Relaxed surfaces of GeSi3 (P-3m1)

Miller indices refer to the conventional cell with roughly a = 3.9 Å, c = 12.8 Å. A slab's termination, or an adsorbate's site, needn't be the most stable one. Unless it was free, the lattice is the bulk crystal's, which may come from another functional.

A (10-10) slab (8 Ge and 24 Si atoms), relaxed in r2SCAN:
32
Lattice="3.8694 0 0 0 12.8029 0 0 0 25.0701" pbc="T T F"
Si 1.935 2.973 6.844
Si 1.935 9.196 6.927
Ge 1.935 0.744 7.337
Si 1.935 7.04 7.458
Si 0 3.584 8.045
Si 0 9.902 8.04
Ge 0 12.303 7.958
Si 0 5.94 8.095
Ge 0 0.452 10.267
Si 0 2.856 10.289
Si 0 6.812 10.328
Si 0 9.182 10.299
Si 1.935 3.622 11.41
Si 1.935 5.998 11.425
Si 1.935 9.938 11.423
Ge 1.935 12.342 11.41
Si 1.935 2.865 13.647
Si 1.935 6.805 13.645
Ge 1.935 0.461 13.66
Si 1.935 9.181 13.66
Si 0 5.991 14.742
Si 0 3.62 14.771
Si 0 9.946 14.781
Ge 0 12.351 14.803
Si 0 2.9 17.03
Si 0 6.863 16.975
Si 0 9.219 17.026
Ge 0 0.5 17.112
Si 1.935 5.763 17.612
Ge 1.935 12.059 17.733
Si 1.935 3.607 18.143
Si 1.935 9.829 18.226

A (01-11) slab (16 Ge and 48 Si atoms), relaxed in r2SCAN:
64
Lattice="7.7389 0 0 -1.9347 13.2342 0 0 0 26.1083" pbc="T T F"
Ge -0.538 12.554 6.926
Si 1.899 9.265 7.06
Si 5.84 6.717 7.472
Si 5.842 8.942 7.529
Ge 4.848 12.375 7.669
Si 3.911 10.178 7.827
Si -0.052 10.325 7.831
Si 1.961 7.235 7.983
Si 5.825 3.144 8.237
Si -0.019 6.368 8.83
Si 3.946 6.369 8.825
Ge 1.931 0.652 9.014
Si 1.948 3.008 8.979
Ge 5.823 0.87 9.05
Si -0.063 4.072 9.374
Si 3.966 4.071 9.382
Si -0.004 10.01 10.193
Si 3.905 9.987 10.217
Ge 3.904 0.101 10.325
Ge 0.021 0.152 10.44
Si 0.011 7.715 10.784
Si 3.884 7.695 10.792
Si 1.954 11.035 11.036
Si 5.818 11.055 11.085
Si 0.018 3.881 11.761
Si 3.857 3.882 11.757
Si 1.942 7.225 12.053
Si 5.818 7.225 12.054
Ge 3.859 1.546 12.321
Ge 0.013 1.577 12.405
Si 5.806 4.919 12.612
Si 1.937 4.928 12.651
Si 1.942 10.856 13.399
Si 5.81 10.864 13.439
Ge 5.801 0.972 13.648
Ge 1.954 1.003 13.731
Si 1.936 8.559 13.998
Si 5.798 8.558 13.996
Si 0.021 11.901 14.293
Si 3.86 11.902 14.29
Si 1.925 4.749 15.015
Si 5.799 4.729 14.966
Si -0.007 8.089 15.257
Si 3.866 8.068 15.267
Ge 5.791 2.399 15.612
Ge 1.909 2.448 15.726
Si -0.026 5.797 15.832
Si 3.882 5.774 15.858
Si -0.088 11.712 16.669
Si 3.94 11.71 16.678
Ge -0.01 1.678 17.001
Ge 3.881 1.897 17.037
Si 1.929 12.775 17.072
Si -0.069 9.413 17.226
Si 3.896 9.415 17.222
Si 5.791 12.639 17.814
Si 1.916 8.55 18.07
Si 3.93 5.456 18.22
Si -0.036 5.604 18.221
Ge 6.767 3.406 18.382
Si 5.772 6.841 18.521
Si 5.777 9.066 18.58
Si 1.977 6.517 18.985
Ge 4.414 3.226 19.127

A (01-13) slab (16 Ge and 48 Si atoms), relaxed in r2SCAN:
64
Lattice="7.7389 0 0 -1.9347 16.2782 0 0 0 23.4697" pbc="T T F"
Si 1.979 8.263 6.702
Ge 0.168 12.254 6.653
Si 0.227 9.758 7.321
Si 6.572 4.188 7.422
Si 3.844 9.52 7.542
Si 5.993 8.56 7.553
Si 1.081 4.192 7.672
Ge 3.965 11.954 7.715
Si 3.925 0.815 7.764
Si 1.863 6.352 8.239
Ge 6.109 12.961 8.328
Si 2.009 2.127 8.371
Si 5.888 6.302 8.378
Si 5.776 2.191 8.472
Ge 1.822 12.954 8.468
Si 0.018 0.996 8.66
Ge 1.95 15.261 9.487
Si 3.818 6.156 9.563
Ge 5.814 15.106 9.646
Si -0.215 9.952 9.662
Si 0.055 6.231 9.789
Si 3.703 10.062 9.842
Si 5.698 11.35 10.148
Si 1.714 11.296 10.206
Si 1.868 2.864 10.676
Si 5.759 2.937 10.744
Si -0.029 4.219 11.048
Si 3.781 4.24 10.971
Si 3.807 8.034 11.012
Si 0.015 8.153 11.102
Ge 0.064 15.193 11.089
Ge 3.828 15.206 11.091
Ge 2.016 1.059 12.302
Ge 5.766 1.092 12.336
Si 5.757 8.12 12.287
Si 1.929 8.263 12.44
Si 5.755 12.032 12.383
Si 1.844 12.069 12.431
Si -0.095 13.411 12.748
Si 3.822 13.353 12.665
Si 3.644 4.98 13.204
Si -0.084 4.925 13.276
Si 5.643 6.188 13.581
Si 1.736 6.346 13.745
Si 5.759 10.007 13.661
Ge 0.04 1.168 13.758
Si 1.98 10.171 13.836
Ge 3.879 1.008 13.929
Si 5.889 15.27 14.737
Ge 3.738 3.317 14.944
Si 3.875 14.126 14.94
Ge 0.33 3.31 15.092
Si -0.048 9.978 15.055
Si 0.105 14.09 15.055
Si 3.929 9.935 15.177
Ge 5.899 4.293 15.673
Si 4.779 12.08 15.712
Si 1.987 15.455 15.652
Si 5.756 6.722 15.896
Si 0.121 7.727 15.909
Si 2.129 6.555 16.072
Si -0.715 12.076 16.06
Si 3.92 8.017 16.709
Ge 2.106 4.059 16.776
